Relaxed structures from a DFT study of Ru at the Σ13 (431)[-111] symmetric tilt grain boundary in fcc Cu

They can include metastable forms and reference structures, such as a clean host or a free molecule. Learned potentials proposed many of the starting structures, and made any amorphous part.

A slab (Cu203Ru, net moment 0.6 μB), relaxed in r2SCAN with the first 30 atoms held:
204
Lattice="8.2576 5.2632 0 -2.0644 10.5264 0 0 0 36.46" pbc="T T F"
Cu -0.029 3.389 15.951
Cu 2.035 8.652 15.951
Cu 4.101 13.914 15.951
Cu 2.105 2.071 16.213
Cu 4.17 7.334 16.213
Cu 6.234 12.597 16.213
Cu 0.033 5.803 16.358
Cu 6.226 5.803 16.358
Cu 2.098 11.066 16.358
Cu -0.005 1.479 17.526
Cu 4.051 5.285 17.508
Cu 2.059 6.742 17.526
Cu -0.078 10.548 17.508
Cu 6.115 10.548 17.508
Cu 4.125 12.004 17.526
Cu 4.105 2.859 17.551
Cu 1.799 4.215 17.596
Cu -0.025 8.122 17.551
Cu 6.169 8.122 17.551
Cu 3.864 9.479 17.596
Cu 5.928 14.742 17.596
Cu 0.005 5.762 18.693
Cu 6.199 5.762 18.693
Cu 2.071 11.025 18.693
Cu 2.086 2.026 18.859
Cu 4.151 7.29 18.859
Cu 6.215 12.553 18.859
Cu -0.052 3.346 19.14
Cu 2.012 8.609 19.14
Cu 4.077 13.871 19.14
Cu 4.159 4.821 6.509
Cu 0.059 10.069 6.477
Cu 6.227 10.083 6.494
Cu 4.148 13.908 6.695
Cu -0.002 3.396 6.79
Cu 2.079 8.659 6.787
Cu 2.046 1.961 7.084
Cu 4.122 7.245 7.085
Cu 6.212 12.497 7.091
Cu 6.214 5.868 7.338
Cu 0.012 5.822 7.388
Cu 2.078 11.077 7.378
Cu 2.053 4.386 7.714
Cu 4.129 9.649 7.713
Cu 6.223 14.935 7.677
Cu 4.101 2.932 8.03
Cu -0.001 8.218 8.053
Cu 6.181 8.223 8.054
Cu -0.008 1.545 8.41
Cu 2.051 6.803 8.401
Cu 4.128 12.039 8.371
Cu 4.093 5.438 8.815
Cu 0.001 10.682 8.803
Cu 6.188 10.678 8.815
Ru 6.2 3.989 9.068
Cu 0.005 3.988 9.157
Cu 2.078 9.256 9.151
Cu 2.066 2.579 9.509
Cu 4.133 7.85 9.512
Cu 6.22 13.101 9.513
Cu 0.023 6.424 9.843
Cu 6.209 6.447 9.842
Cu 2.088 11.69 9.835
Cu 2.072 5.006 10.208
Cu 4.145 10.272 10.201
Cu 6.22 15.542 10.206
Cu 4.121 3.58 10.534
Cu 0.016 8.847 10.526
Cu 6.2 8.851 10.532
Cu 0.017 2.173 10.91
Cu 2.084 7.434 10.904
Cu 4.148 12.69 10.904
Cu 0.029 11.288 11.246
Cu 4.152 6.025 11.251
Cu 6.221 11.288 11.255
Cu 0.018 4.596 11.59
Cu 6.21 4.596 11.583
Cu 2.087 9.861 11.585
Cu 2.067 3.184 11.972
Cu 4.136 8.448 11.971
Cu 6.199 13.717 11.968
Cu 0.029 7.033 12.295
Cu 6.223 7.031 12.299
Cu 2.096 12.295 12.296
Cu 0.04 0.359 12.669
Cu 2.1 5.618 12.666
Cu 4.166 10.879 12.666
Cu 0.008 9.443 12.95
Cu 4.134 4.18 12.953
Cu 6.202 9.443 12.954
Cu 0.013 2.782 13.402
Cu 2.081 8.044 13.395
Cu 4.146 13.306 13.397
Cu 2.107 1.386 13.715
Cu 4.171 6.648 13.712
Cu 6.233 11.915 13.713
Cu 0.045 5.2 14.009
Cu 6.238 5.196 14.007
Cu 2.109 10.462 14.007
Cu 2.05 3.802 14.47
Cu 4.115 9.065 14.471
Cu 6.181 14.328 14.464
Cu 0.029 7.642 14.774
Cu 6.22 7.642 14.776
Cu 2.094 12.906 14.774
Cu 0.075 0.947 15.132
Cu 2.14 6.213 15.131
Cu 4.202 11.474 15.131
Cu 4.163 4.749 15.293
Cu 0.034 10.013 15.292
Cu 6.227 10.014 15.293
Cu 4.115 4.694 19.724
Cu -0.014 9.958 19.724
Cu 6.179 9.958 19.725
Cu 0.04 0.892 19.913
Cu 2.104 6.156 19.914
Cu 4.169 11.418 19.913
Cu 0.003 7.592 20.292
Cu 6.196 7.592 20.292
Cu 2.066 12.855 20.291
Cu 2.021 3.752 20.602
Cu 4.085 9.015 20.602
Cu 6.149 14.278 20.602
Cu 0.004 5.145 21.045
Cu 6.196 5.144 21.046
Cu 2.067 10.408 21.045
Cu 2.071 1.326 21.339
Cu 4.136 6.589 21.339
Cu 6.2 11.853 21.339
Cu -0.011 2.722 21.667
Cu 2.054 7.985 21.667
Cu 4.118 13.248 21.667
Cu 4.109 4.128 22.088
Cu -0.02 9.391 22.088
Cu 6.174 9.392 22.088
Cu 0.002 0.3 22.384
Cu 2.068 5.563 22.385
Cu 4.132 10.826 22.384
Cu -0.004 6.975 22.758
Cu 6.189 6.976 22.757
Cu 2.06 12.239 22.758
Cu 2.046 3.13 23.089
Cu 4.11 8.394 23.09
Cu 6.174 13.657 23.089
Cu -0.011 4.541 23.464
Cu 6.182 4.541 23.464
Cu 2.053 9.804 23.464
Cu 4.12 5.968 23.801
Cu -0.009 11.231 23.8
Cu 6.185 11.231 23.8
Cu -0.011 2.12 24.142
Cu 2.054 7.383 24.142
Cu 4.118 12.646 24.142
Cu 4.112 3.533 24.514
Cu -0.017 8.796 24.514
Cu 6.176 8.796 24.515
Cu 2.051 4.954 24.848
Cu 4.115 10.217 24.848
Cu 6.179 15.48 24.848
Cu -0.012 6.369 25.207
Cu 6.181 6.369 25.207
Cu 2.052 11.632 25.207
Cu 2.046 2.52 25.556
Cu 4.11 7.783 25.556
Cu 6.175 13.046 25.556
Cu -0.02 3.937 25.913
Cu 6.173 3.937 25.914
Cu 2.045 9.2 25.913
Cu 4.109 5.36 26.257
Cu -0.02 10.623 26.256
Cu 6.173 10.623 26.256
Cu -0.013 1.516 26.604
Cu 2.051 6.779 26.604
Cu 4.115 12.043 26.605
Cu 4.104 2.931 26.951
Cu -0.025 8.194 26.952
Cu 6.169 8.194 26.951
Cu 2.042 4.34 27.289
Cu 4.107 9.604 27.289
Cu 6.171 14.867 27.289
Cu -0.038 5.764 27.64
Cu 6.155 5.763 27.64
Cu 2.026 11.027 27.64
Cu 2.029 1.887 28.056
Cu 4.094 7.151 28.056
Cu 6.158 12.414 28.056
Cu -0.036 3.3 28.391
Cu 2.028 8.563 28.391
Cu 4.092 13.826 28.392
Cu 4.101 4.743 28.735
Cu -0.029 10.007 28.735
Cu 6.165 10.007 28.734
Cu -0.02 0.908 29.056
Cu 2.044 6.171 29.056
Cu 4.108 11.435 29.056
Cu -0.028 7.587 29.363
Cu 6.165 7.587 29.363
Cu 2.036 12.85 29.363
Cu 2.044 3.754 29.655
Cu 4.108 9.017 29.654
Cu 6.172 14.281 29.655
Cu 0.007 5.159 29.957
Cu 6.2 5.159 29.958
Cu 2.071 10.422 29.957

A slab (Cu203Ru, net moment 0.4 μB), relaxed in r2SCAN with the first 30 atoms held:
204
Lattice="8.2576 5.2632 0 -2.0644 10.5264 0 0 0 36.46" pbc="T T F"
Cu -0.029 3.389 15.951
Cu 2.035 8.652 15.951
Cu 4.101 13.914 15.951
Cu 2.105 2.071 16.213
Cu 4.17 7.334 16.213
Cu 6.234 12.597 16.213
Cu 0.033 5.803 16.358
Cu 6.226 5.803 16.358
Cu 2.098 11.066 16.358
Cu -0.005 1.479 17.526
Cu 4.051 5.285 17.508
Cu 2.059 6.742 17.526
Cu -0.078 10.548 17.508
Cu 6.115 10.548 17.508
Cu 4.125 12.004 17.526
Cu 4.105 2.859 17.551
Cu 1.799 4.215 17.596
Cu -0.025 8.122 17.551
Cu 6.169 8.122 17.551
Cu 3.864 9.479 17.596
Cu 5.928 14.742 17.596
Cu 0.005 5.762 18.693
Cu 6.199 5.762 18.693
Cu 2.071 11.025 18.693
Cu 2.086 2.026 18.859
Cu 4.151 7.29 18.859
Cu 6.215 12.553 18.859
Cu -0.052 3.346 19.14
Cu 2.012 8.609 19.14
Cu 4.077 13.871 19.14
Cu 4.17 4.81 6.501
Cu 0.041 10.075 6.501
Cu 6.235 10.074 6.501
Cu 0.015 3.4 6.796
Cu 2.079 8.664 6.798
Cu 4.144 13.927 6.798
Cu 2.07 1.975 7.096
Cu 4.135 7.237 7.097
Cu 6.199 12.501 7.097
Cu 0.016 5.821 7.394
Cu 6.209 5.821 7.394
Cu 2.081 11.084 7.394
Cu 2.071 4.393 7.725
Cu 4.135 9.656 7.725
Cu 6.199 14.919 7.725
Cu 4.126 2.948 8.062
Cu -0.002 8.212 8.062
Cu 6.191 8.211 8.061
Cu 0 1.537 8.404
Cu 2.064 6.8 8.405
Cu 4.129 12.063 8.405
Cu 4.126 5.415 8.817
Cu -0.003 10.679 8.817
Cu 6.19 10.678 8.817
Cu 0.013 3.988 9.157
Cu 6.206 3.988 9.159
Cu 2.077 9.251 9.158
Cu 2.073 2.582 9.515
Cu 4.138 7.845 9.514
Cu 6.202 13.109 9.515
Cu 0.024 6.425 9.843
Cu 6.217 6.425 9.844
Cu 2.088 11.688 9.845
Cu 2.082 5.008 10.209
Cu 4.146 10.272 10.209
Cu 6.211 15.535 10.208
Cu 4.141 3.582 10.532
Cu 0.012 8.845 10.531
Cu 6.205 8.845 10.53
Cu 0.019 2.169 10.908
Cu 2.084 7.433 10.909
Cu 4.148 12.696 10.909
Cu 4.155 6.023 11.251
Cu 0.026 11.287 11.251
Cu 6.219 11.286 11.251
Cu 0.022 4.594 11.588
Cu 6.216 4.594 11.589
Cu 2.086 9.857 11.588
Cu 2.074 3.184 11.973
Cu 4.139 8.447 11.971
Cu 6.203 13.711 11.972
Cu 0.031 7.028 12.296
Cu 6.225 7.027 12.297
Cu 2.096 12.291 12.298
Cu 0.04 0.353 12.669
Cu 2.104 5.617 12.669
Cu 4.168 10.879 12.67
Cu 4.141 4.178 12.954
Cu 0.012 9.441 12.953
Cu 6.205 9.441 12.953
Cu 0.019 2.778 13.397
Cu 2.083 8.041 13.399
Cu 4.147 13.304 13.398
Cu 2.107 1.383 13.716
Cu 4.172 6.646 13.716
Cu 6.236 11.909 13.716
Cu 0.046 5.195 14.008
Cu 6.24 5.195 14.009
Cu 2.11 10.458 14.009
Cu 2.052 3.8 14.468
Cu 4.117 9.062 14.466
Cu 6.181 14.325 14.466
Cu 0.03 7.64 14.77
Cu 6.224 7.64 14.771
Cu 2.094 12.903 14.772
Cu 0.074 0.946 15.131
Cu 2.139 6.208 15.132
Cu 4.203 11.472 15.132
Cu 4.162 4.747 15.294
Cu 0.032 10.01 15.293
Cu 6.226 10.01 15.293
Cu 4.115 4.693 19.724
Cu -0.013 9.958 19.723
Cu 6.179 9.959 19.724
Cu 0.04 0.893 19.915
Cu 2.105 6.156 19.914
Cu 4.169 11.419 19.916
Cu 0.003 7.59 20.294
Cu 6.197 7.593 20.292
Cu 2.066 12.853 20.295
Cu 2.022 3.752 20.601
Cu 4.087 9.015 20.601
Cu 6.152 14.279 20.599
Cu 0.003 5.141 21.043
Cu 6.198 5.144 21.043
Cu 2.069 10.406 21.043
Cu 2.072 1.325 21.336
Cu 4.138 6.589 21.337
Cu 6.203 11.853 21.337
Cu -0.009 2.722 21.668
Cu 2.057 7.984 21.666
Cu 4.121 13.249 21.663
Cu 4.111 4.129 22.088
Cu -0.017 9.391 22.086
Cu 6.177 9.393 22.089
Cu 0.006 0.3 22.382
Cu 2.067 5.56 22.383
Cu 4.134 10.826 22.384
Cu 0 6.971 22.757
Cu 6.192 6.975 22.755
Cu 2.064 12.238 22.757
Cu 2.049 3.128 23.091
Cu 4.115 8.396 23.09
Cu 6.176 13.656 23.089
Cu -0.007 4.539 23.469
Cu 6.185 4.541 23.459
Cu 2.055 9.803 23.464
Cu 4.122 5.97 23.797
Cu -0.004 11.23 23.797
Cu 6.188 11.231 23.801
Cu -0.009 2.12 24.144
Cu 2.059 7.381 24.14
Cu 4.12 12.647 24.141
Cu 4.115 3.534 24.512
Cu -0.014 8.787 24.51
Cu 6.182 8.795 24.518
Cu 2.055 4.952 24.847
Cu 4.12 10.219 24.849
Cu 6.187 15.483 24.841
Cu -0.007 6.362 25.212
Cu 6.183 6.369 25.204
Cu 2.058 11.632 25.202
Cu 2.049 2.516 25.564
Cu 4.116 7.785 25.556
Cu 6.18 13.048 25.556
Cu -0.016 3.932 25.923
Cu 6.183 3.944 25.905
Cu 2.052 9.195 25.907
Cu -0.012 10.604 26.245
Cu 4.113 5.367 26.253
Cu 6.179 10.622 26.259
Cu -0.021 1.511 26.609
Cu 2.052 6.782 26.602
Cu 4.127 12.045 26.601
Cu 4.128 2.942 26.948
Cu -0.022 8.184 26.954
Cu 6.174 8.19 26.957
Cu 2.042 4.364 27.293
Cu 4.117 9.604 27.288
Cu 6.174 14.871 27.285
Cu -0.037 5.755 27.649
Cu 6.15 5.762 27.647
Cu 2.062 11.018 27.627
Ru 2.053 1.893 28.101
Cu 4.086 7.162 28.056
Cu 6.165 12.414 28.055
Cu -0.052 3.306 28.428
Cu 2.025 8.573 28.391
Cu 4.107 13.833 28.378
Cu 4.094 4.766 28.73
Cu -0.047 9.979 28.743
Cu 6.155 10.007 28.74
Cu -0.04 0.901 29.09
Cu 2.038 6.192 29.068
Cu 4.115 11.45 29.062
Cu -0.031 7.578 29.373
Cu 6.145 7.578 29.374
Cu 2.08 12.899 29.408
Cu 2.039 3.796 29.707
Cu 4.09 9.033 29.659
Cu 6.159 14.27 29.657
Cu 2.049 10.465 29.939
Cu 6.182 5.141 29.973
Cu 0 5.18 29.977

A slab (Cu203Ru, net moment 1 μB), relaxed in r2SCAN with the first 30 atoms held:
204
Lattice="8.2576 5.2632 0 -2.0644 10.5264 0 0 0 36.46" pbc="T T F"
Cu -0.029 3.389 15.951
Cu 2.035 8.652 15.951
Cu 4.101 13.914 15.951
Cu 2.105 2.071 16.213
Cu 4.17 7.334 16.213
Cu 6.234 12.597 16.213
Cu 0.033 5.803 16.358
Cu 6.226 5.803 16.358
Cu 2.098 11.066 16.358
Cu -0.005 1.479 17.526
Cu 4.051 5.285 17.508
Cu 2.059 6.742 17.526
Cu -0.078 10.548 17.508
Cu 6.115 10.548 17.508
Cu 4.125 12.004 17.526
Cu 4.105 2.859 17.551
Cu 1.799 4.215 17.596
Cu -0.025 8.122 17.551
Cu 6.169 8.122 17.551
Cu 3.864 9.479 17.596
Cu 5.928 14.742 17.596
Cu 0.005 5.762 18.693
Cu 6.199 5.762 18.693
Cu 2.071 11.025 18.693
Cu 2.086 2.026 18.859
Cu 4.151 7.29 18.859
Cu 6.215 12.553 18.859
Cu -0.052 3.346 19.14
Cu 2.012 8.609 19.14
Cu 4.077 13.871 19.14
Cu 4.17 4.81 6.5
Cu 0.041 10.074 6.5
Cu 6.235 10.073 6.5
Cu 0.015 3.4 6.797
Cu 2.08 8.663 6.796
Cu 4.144 13.927 6.797
Cu 2.07 1.974 7.096
Cu 4.134 7.237 7.096
Cu 6.199 12.5 7.096
Cu 0.016 5.82 7.393
Cu 6.209 5.82 7.393
Cu 2.081 11.084 7.393
Cu 2.071 4.393 7.724
Cu 4.135 9.655 7.724
Cu 6.199 14.919 7.724
Cu 4.126 2.947 8.061
Cu -0.003 8.211 8.061
Cu 6.191 8.21 8.061
Cu 0 1.537 8.404
Cu 2.064 6.8 8.404
Cu 4.129 12.063 8.405
Cu 4.125 5.415 8.816
Cu -0.003 10.679 8.816
Cu 6.19 10.678 8.817
Cu 0.013 3.987 9.158
Cu 6.206 3.987 9.158
Cu 2.077 9.251 9.157
Cu 2.073 2.582 9.514
Cu 4.138 7.845 9.514
Cu 6.202 13.108 9.514
Cu 0.024 6.425 9.844
Cu 6.217 6.424 9.844
Cu 2.088 11.688 9.843
Cu 2.082 5.008 10.208
Cu 4.146 10.271 10.208
Cu 6.21 15.535 10.208
Cu 4.141 3.581 10.531
Cu 0.012 8.845 10.53
Cu 6.205 8.845 10.53
Cu 0.02 2.169 10.908
Cu 2.084 7.432 10.908
Cu 4.148 12.696 10.908
Cu 4.155 6.023 11.251
Cu 0.026 11.286 11.25
Cu 6.219 11.286 11.251
Cu 0.022 4.594 11.589
Cu 6.215 4.594 11.588
Cu 2.086 9.857 11.588
Cu 2.074 3.184 11.972
Cu 4.139 8.447 11.971
Cu 6.203 13.71 11.971
Cu 0.031 7.028 12.297
Cu 6.224 7.027 12.297
Cu 2.095 12.29 12.297
Cu 0.039 0.353 12.669
Cu 2.104 5.616 12.669
Cu 4.168 10.879 12.669
Cu 4.141 4.177 12.953
Cu 0.012 9.441 12.953
Cu 6.205 9.441 12.953
Cu 0.019 2.778 13.398
Cu 2.083 8.041 13.398
Cu 4.148 13.304 13.397
Cu 2.107 1.383 13.716
Cu 4.172 6.646 13.716
Cu 6.236 11.909 13.715
Cu 0.046 5.195 14.009
Cu 6.24 5.194 14.009
Cu 2.111 10.458 14.009
Cu 2.052 3.8 14.466
Cu 4.117 9.062 14.465
Cu 6.181 14.325 14.465
Cu 0.03 7.64 14.771
Cu 6.224 7.64 14.771
Cu 2.095 12.903 14.771
Cu 0.074 0.945 15.132
Cu 2.14 6.209 15.132
Cu 4.204 11.471 15.131
Cu 4.162 4.746 15.293
Cu 0.032 10.01 15.293
Cu 6.226 10.01 15.293
Cu 4.116 4.695 19.725
Cu -0.015 9.958 19.723
Cu 6.181 9.957 19.725
Cu 0.04 0.893 19.915
Cu 2.105 6.155 19.915
Cu 4.17 11.418 19.915
Cu 0.002 7.591 20.291
Cu 6.194 7.591 20.293
Cu 2.067 12.854 20.291
Cu 2.021 3.753 20.6
Cu 4.087 9.015 20.602
Cu 6.15 14.279 20.602
Cu 0.004 5.145 21.046
Cu 6.197 5.146 21.045
Cu 2.067 10.407 21.043
Cu 2.072 1.327 21.338
Cu 4.137 6.588 21.339
Cu 6.201 11.851 21.341
Cu -0.01 2.723 21.666
Cu 2.055 7.984 21.665
Cu 4.119 13.25 21.664
Cu 4.109 4.125 22.088
Cu -0.019 9.39 22.086
Cu 6.175 9.391 22.09
Cu 0.003 0.3 22.384
Cu 2.068 5.562 22.386
Cu 4.133 10.827 22.384
Cu -0.002 6.976 22.759
Cu 6.192 6.976 22.761
Cu 2.062 12.238 22.757
Cu 2.047 3.131 23.091
Cu 4.112 8.392 23.088
Cu 6.174 13.657 23.087
Cu -0.009 4.541 23.466
Cu 6.182 4.541 23.463
Cu 2.054 9.801 23.46
Cu 4.122 5.964 23.8
Cu -0.009 11.229 23.797
Cu 6.188 11.23 23.806
Cu -0.007 2.122 24.146
Cu 2.053 7.378 24.142
Cu 4.12 12.647 24.141
Cu 4.116 3.53 24.519
Cu -0.019 8.794 24.512
Cu 6.178 8.797 24.52
Cu 4.12 10.213 24.841
Cu 6.179 15.482 24.845
Cu 2.055 4.953 24.851
Cu -0.012 6.367 25.214
Cu 6.184 6.368 25.21
Cu 2.048 11.63 25.2
Cu 2.051 2.519 25.558
Cu 4.112 7.777 25.554
Cu 6.179 13.047 25.558
Cu -0.017 3.94 25.918
Cu 6.176 3.938 25.917
Cu 2.045 9.195 25.902
Cu 4.115 5.354 26.259
Cu -0.022 10.625 26.252
Cu 6.173 10.625 26.271
Cu -0.01 1.518 26.606
Cu 2.057 6.777 26.609
Cu 4.111 12.042 26.587
Cu 4.11 2.928 26.965
Cu -0.01 8.2 26.951
Cu 6.173 8.198 26.955
Cu 2.049 4.339 27.294
Cu 4.102 9.581 27.286
Cu 6.174 14.872 27.288
Cu -0.032 5.766 27.648
Cu 6.162 5.769 27.643
Cu 2.018 11.009 27.635
Cu 2.037 1.885 28.055
Cu 4.102 7.143 28.055
Cu 6.185 12.428 28.054
Cu -0.025 3.298 28.392
Cu 2.035 8.559 28.399
Cu 4.101 13.848 28.401
Cu 4.106 4.743 28.745
Cu -0.032 10.007 28.729
Cu 6.184 9.989 28.768
Cu -0.013 0.909 29.061
Cu 2.054 6.17 29.065
Ru 4.09 11.403 29.054
Cu -0.011 7.593 29.376
Cu 6.175 7.58 29.37
Cu 2.021 12.854 29.39
Cu 2.038 3.757 29.66
Cu 4.11 8.969 29.706
Cu 6.177 14.278 29.66
Cu 0.014 5.165 29.969
Cu 6.207 5.173 29.968
Cu 2.034 10.386 30.013
